Relaxed structures: In0.1875Al0.75Ga0.0625As0.625P0.375/Al0.1875Ga0.8125As on GaAs(001)

Each layer is strained to the substrate's lattice, and an alloy is one quasirandom cell.

Bulk In0.1875Al0.75Ga0.0625As0.625P0.375, strained in its (001) plane (12 Al, 10 As, 1 Ga, 3 In and 6 P atoms), relaxed in r2SCAN+rVV10:
32
Lattice="7.9917 0 0 0 7.9917 0 0 0 11.3422" pbc="T T T"
Al 0.069 4.006 0.707
Al 3.931 4.008 0.73
In 0.017 7.982 0.661
Al 3.971 7.982 0.692
As 5.999 4.094 2.032
P 1.997 4 2.129
As 2.075 0.004 2.239
As 5.907 7.892 2.153
In 6.003 2.035 3.6
Ga 1.986 2.081 3.564
Al 1.978 5.917 3.561
Al 6.011 5.951 3.602
P 0.011 5.876 4.907
P 0.109 2.111 4.99
As 3.98 5.966 5.003
As 3.887 2.018 5.094
Al 0.025 4.011 6.396
In 0.06 7.973 6.355
Al 3.934 7.969 6.433
Al 3.981 4.013 6.471
P 6 3.995 7.748
P 1.998 4.011 7.776
As 5.916 0.001 7.86
P 2.079 7.983 7.884
Al 2.026 2.031 9.136
Al 2.023 5.966 9.135
Al 5.97 2.078 9.177
Al 5.968 5.914 9.174
As 0.017 2.111 10.52
As 0.023 5.879 10.501
As 3.982 2.023 10.632
As 3.968 5.97 10.613

A superlattice of the two layers (21 Al, 39 As, 22 Ga, 5 In and 9 P atoms), relaxed in r2SCAN:
96
Lattice="7.9917 0 0 0 7.9917 0 0 0 33.9821" pbc="T T T"
Al 0.062 4.012 0.714
Al 3.929 4.013 0.718
In 0.022 7.978 0.689
Al 3.962 7.978 0.726
As 5.991 4.101 2.032
P 1.998 4.004 2.127
As 5.906 7.888 2.171
As 2.072 0.005 2.269
In 6.001 2.04 3.601
Ga 1.986 2.091 3.574
Al 1.978 5.913 3.572
Al 6.008 5.949 3.613
P 0.01 5.873 4.914
P 0.106 2.114 4.994
As 3.98 5.963 5.012
As 3.889 2.02 5.1
Al 0.024 4.01 6.4
In 0.057 7.974 6.359
Al 3.934 7.969 6.435
Al 3.982 4.012 6.475
P 6 3.995 7.749
P 1.999 4.009 7.774
As 5.913 0 7.864
P 2.082 7.983 7.885
Al 2.03 2.032 9.132
Al 2.027 5.963 9.13
Al 5.969 2.082 9.176
Al 5.967 5.91 9.174
As 0.02 2.114 10.508
As 0.026 5.875 10.489
As 3.983 2.032 10.633
As 3.969 5.959 10.613
Al 0.074 4.006 12.037
In 0.02 7.981 11.98
Al 3.974 7.98 12.012
Al 3.929 4.007 12.091
As 6.019 4.094 13.375
P 1.98 3.997 13.485
As 5.908 7.89 13.464
As 2.08 0.002 13.551
In 6.029 2.021 14.92
Ga 1.973 2.057 14.899
Al 1.966 5.937 14.89
Al 6.034 5.966 14.925
P 0.016 5.984 16.269
As 3.99 5.963 16.291
P 0.111 2.005 16.355
As 3.901 2.023 16.386
Ga 0.028 4.009 17.65
Al 0.034 7.974 17.626
Ga 3.97 7.967 17.712
Ga 3.982 4.017 17.762
As 1.977 4.016 19.136
As 6.025 3.997 19.09
As 1.978 7.969 19.115
As 6.018 7.991 19.054
Ga 1.989 1.993 20.51
Ga 6.007 1.99 20.492
Ga 1.987 5.997 20.548
Ga 6.008 6.001 20.495
As 4.002 1.997 21.908
As 7.988 1.994 21.931
As 4.009 5.995 21.921
As 7.98 5.997 21.948
Ga 4 0.002 23.336
Al 7.988 0.003 23.342
Ga 4 3.994 23.334
Al 7.987 3.992 23.34
As 1.996 0.001 24.746
As 1.998 3.996 24.749
As 5.995 0.002 24.752
As 5.993 3.994 24.754
Ga 1.999 1.996 26.166
Ga 5.99 1.997 26.165
Ga 1.999 5.996 26.167
Ga 5.991 5.995 26.165
As 3.998 1.987 27.572
As 7.986 1.994 27.582
As 3.997 6.005 27.576
As 7.988 5.999 27.587
Ga 4 0.003 29.006
Al 7.979 0.004 29.007
Ga 3.996 3.993 28.957
Ga 7.986 3.993 28.994
As 1.995 0.01 30.403
As 5.988 0.003 30.441
As 2.018 3.987 30.372
As 5.966 3.995 30.392
Ga 2.017 2.011 31.816
Ga 5.963 2.023 31.84
Ga 2.015 5.982 31.775
Ga 5.961 5.972 31.834
As 0.006 2.101 33.193
As 0.023 5.89 33.158
As 3.978 1.999 33.298
As 3.955 5.995 33.262
